Relaxed surfaces of ZrCu5B2 (Immm)

Miller indices refer to the conventional cell with roughly a = 3.5 Å, b = 6.5 Å, c = 8.4 Å. A slab's termination, or an adsorbate's site, needn't be the most stable one. Unless it was free, the lattice is the bulk crystal's, which may come from another functional.

A (103) slab with N added as an adsorbate (8 B, 20 Cu, 1 N and 4 Zr atoms), relaxed in RPBE with the first 16 atoms held:
33
Lattice="6.5202 0 0 -3.2601 6.7318 0 0 0 22.355" pbc="T T F"
B 3.26 1.516 6.509
Cu 3.26 5.663 6.626
Cu 1.254 1.137 6.658
Cu 5.266 1.137 6.658
Cu 2.043 3.421 6.662
Cu 4.477 3.421 6.662
Zr 0 5.729 6.881
B 0 3.089 7.016
B 3.26 4.387 8.318
Cu 0 1.815 8.784
Cu -2.038 6.341 8.786
Cu 2.038 6.341 8.786
Cu -1.239 4.02 8.923
Cu 1.239 4.02 8.923
Zr 3.26 1.804 8.962
B 0 5.945 9.315
B 0 0.488 10.561
Cu 1.247 2.452 10.918
Cu 5.273 2.452 10.918
Zr 3.26 4.634 10.876
Cu 2.016 0.097 11.075
Cu 4.504 0.097 11.075
Cu 0 4.649 11.092
B 3.26 2.03 11.472
B 0 3.433 12.894
Zr 0 0.848 13.018
Cu 3.26 0.728 13.177
Cu 2.017 2.918 13.21
Cu 4.503 2.918 13.21
Cu -1.252 5.242 13.248
Cu 1.251 5.242 13.248
B 3.26 4.475 13.804
N 3.26 5.803 14.09

A (103) slab (8 B, 20 Cu and 4 Zr atoms), relaxed in RPBE with the first 16 atoms held:
32
Lattice="6.5202 0 0 -3.2601 6.7318 0 0 0 22.355" pbc="T T F"
B 3.26 1.516 6.509
Cu 3.26 5.663 6.626
Cu 1.254 1.137 6.658
Cu 5.266 1.137 6.658
Cu 2.043 3.421 6.662
Cu 4.477 3.421 6.662
Zr 0 5.729 6.881
B 0 3.089 7.016
B 3.26 4.387 8.318
Cu 0 1.815 8.784
Cu -2.038 6.341 8.786
Cu 2.038 6.341 8.786
Cu -1.239 4.02 8.923
Cu 1.239 4.02 8.923
Zr 3.26 1.804 8.962
B 0 5.945 9.315
B 0 0.514 10.543
Cu 1.24 2.435 10.93
Cu 5.281 2.435 10.93
Zr 3.26 4.653 10.894
Cu 2.038 0.113 11.071
Cu 4.482 0.113 11.071
Cu 0 4.639 11.073
B 3.26 2.072 11.538
B 0 3.374 12.851
Zr 0 0.731 12.977
Cu 3.26 0.793 13.23
Cu 2.043 3.034 13.189
Cu 4.477 3.034 13.189
Cu -1.255 5.319 13.199
Cu 1.255 5.319 13.199
B 3.26 4.95 13.344
